Relaxed surfaces of Ta2Ge (Pnma)

Miller indices refer to the conventional cell with roughly a = 6.8 Å, b = 3.5 Å, c = 8.5 Å. A slab's termination, or an adsorbate's site, needn't be the most stable one. Unless it was free, the lattice is the bulk crystal's, which may come from another functional.

A (210) slab (20 Ge and 40 Ta atoms), relaxed in r2SCAN:
60
Lattice="8.4434 0 0 0 9.7933 0 0 0 25.9039" pbc="T T F"
Ge 0.974 0.439 7.343
Ge 3.248 5.336 7.343
Ta 2.592 2.764 7.895
Ta 1.63 7.66 7.895
Ta 3.536 0.01 8.076
Ta 0.686 4.906 8.076
Ta 7.939 2.432 8.198
Ta 4.726 7.329 8.198
Ge 5.372 1.846 8.254
Ge 7.293 6.743 8.254
Ta 5.612 4.517 8.551
Ta 7.053 9.414 8.551
Ge 1.146 3.056 10.038
Ge 3.076 7.952 10.038
Ta 1.459 0.386 10.117
Ta 2.762 5.283 10.117
Ta 3.709 2.553 10.407
Ta 0.513 7.449 10.407
Ta 4.795 0.026 10.512
Ta 7.87 4.922 10.512
Ta 6.975 2.143 10.85
Ta 5.69 7.039 10.85
Ge 5.384 4.376 11.117
Ge 7.281 9.272 11.117
Ge 3.072 0.697 12.352
Ge 1.149 5.594 12.352
Ta 1.454 2.937 12.62
Ta 2.767 7.834 12.62
Ta 0.558 0.183 12.891
Ta 3.664 5.08 12.891
Ta 4.78 2.52 13.013
Ta 7.885 7.416 13.013
Ta 6.989 4.662 13.284
Ta 5.676 9.559 13.284
Ge 7.294 2.005 13.552
Ge 5.371 6.902 13.552
Ge 3.059 3.224 14.787
Ge 1.163 8.12 14.787
Ta 2.754 0.56 15.054
Ta 1.468 5.456 15.054
Ta 0.574 2.677 15.392
Ta 3.648 7.573 15.392
Ta 7.931 0.15 15.497
Ta 4.735 5.046 15.497
Ta 5.681 2.316 15.787
Ta 6.984 7.213 15.787
Ge 7.298 4.543 15.865
Ge 5.367 9.44 15.865
Ta 2.831 3.082 17.353
Ta 1.39 7.978 17.353
Ge 1.15 0.857 17.65
Ge 3.071 5.753 17.65
Ta 3.717 0.271 17.706
Ta 0.504 5.167 17.706
Ta 7.757 2.693 17.828
Ta 4.908 7.59 17.828
Ta 5.851 4.836 18.009
Ta 6.814 9.732 18.009
Ge 5.195 2.264 18.561
Ge 7.47 7.16 18.561

A (001) slab (8 Ge and 16 Ta atoms), relaxed in r2SCAN:
24
Lattice="3.5219 0 0 0 6.8039 0 0 0 30.4188" pbc="T T F"
Ge 2.641 1.775 7.55
Ta 0.88 3.681 7.875
Ta 2.641 5.839 8.324
Ta 0.88 0.953 9.339
Ge 0.88 5.142 10.099
Ta 2.641 3.104 10.292
Ta 2.641 6.49 11.662
Ge 0.88 1.693 11.865
Ta 0.88 4.343 12.576
Ta 2.641 2.433 13.623
Ge 2.641 5.089 14.301
Ta 0.88 0.282 14.54
Ta 0.88 3.684 15.879
Ge 2.641 1.687 16.118
Ta 2.641 5.835 16.796
Ta 0.88 0.941 17.843
Ge 0.88 5.095 18.554
Ta 2.641 3.088 18.757
Ta 2.641 6.506 20.127
Ge 0.88 1.74 20.32
Ta 0.88 4.355 21.08
Ta 2.641 2.437 22.095
Ta 0.88 0.279 22.544
Ge 2.641 5.177 22.869

A (101) slab (8 Ge and 16 Ta atoms), relaxed in r2SCAN:
24
Lattice="3.5219 0 0 0 10.8437 0 0 0 24.3544" pbc="T T F"
Ge 0.88 8.462 7.327
Ta 2.641 10.397 7.87
Ta 2.641 3.36 8.338
Ta 0.88 5.61 8.321
Ge 0.88 1.361 8.696
Ta 2.641 7.638 9.16
Ta 0.88 9.75 9.929
Ge 2.641 5.256 10.28
Ta 0.88 3.372 10.504
Ta 2.641 0.976 10.932
Ta 0.88 6.79 11.55
Ge 2.641 8.888 11.627
Ge 0.88 1.956 12.727
Ta 2.641 4.054 12.804
Ta 0.88 9.867 13.423
Ta 2.641 7.472 13.851
Ge 0.88 5.588 14.075
Ta 2.641 1.093 14.425
Ta 0.88 3.206 15.194
Ge 2.641 9.483 15.658
Ta 2.641 5.233 16.033
Ta 0.88 7.484 16.016
Ta 0.88 0.447 16.484
Ge 2.641 2.382 17.027

A (112) slab (20 Ge and 40 Ta atoms), relaxed in r2SCAN:
60
Lattice="7.6614 0 0 3.2379 10.5081 0 0 0 26.3793" pbc="T T F"
Ge 4.223 1.828 7.349
Ge 10.627 9.971 7.487
Ge 4.725 6.21 7.555
Ta 5.721 3.902 7.773
Ta 1.757 1.272 8.122
Ta 2.505 7.451 8.071
Ta 5.127 8.678 8.271
Ge 8.222 3.718 8.523
Ta 7.274 6.63 8.516
Ta 8.016 9.743 8.451
Ta 3.132 4.288 8.636
Ta 6.633 1.563 8.876
Ge 5.967 10.403 10.025
Ta 4.153 2.065 10.052
Ge 9.024 8.064 10.219
Ta 3.372 9.892 10.35
Ta 6.162 4.412 10.463
Ta 3.767 6.79 10.473
Ta 8.829 5.502 10.588
Ta 6.429 7.872 10.834
Ta 1.438 2.475 10.994
Ge 3.579 4.308 11.26
Ge 6.527 1.898 11.412
Ta 8.303 10.28 11.38
Ge 4.331 8.552 12.43
Ta 2.555 0.211 12.548
Ge 7.386 6.199 12.65
Ta 9.418 8.032 12.863
Ta 4.501 2.644 13.123
Ta 7.222 3.689 13.154
Ta 2.058 4.957 13.225
Ta 4.779 6.002 13.256
Ta 7.524 0.614 13.516
Ge 1.894 2.447 13.729
Ta 6.725 8.435 13.831
Ge 4.949 0.094 13.949
Ge 2.754 6.748 14.968
Ta 4.215 8.874 14.999
Ge 5.701 4.338 15.119
Ta 7.842 6.171 15.385
Ta 2.851 0.774 15.546
Ta 8.113 3.144 15.791
Ta 5.514 1.857 15.907
Ta 3.118 4.234 15.916
Ta 9.146 9.262 16.03
Ge 0.256 0.582 16.16
Ta 5.128 6.581 16.327
Ge 6.552 8.751 16.355
Ta 2.648 7.083 17.504
Ta 6.148 4.359 17.743
Ta 2.007 2.016 17.864
Ge 8.719 4.928 17.857
Ta 4.502 9.411 17.928
Ta 7.392 10.476 18.108
Ta 6.776 1.195 18.308
Ta 7.524 7.375 18.258
Ta 3.559 4.745 18.606
Ge 4.555 2.436 18.824
Ge 9.553 9.183 18.892
Ge 5.057 6.818 19.03
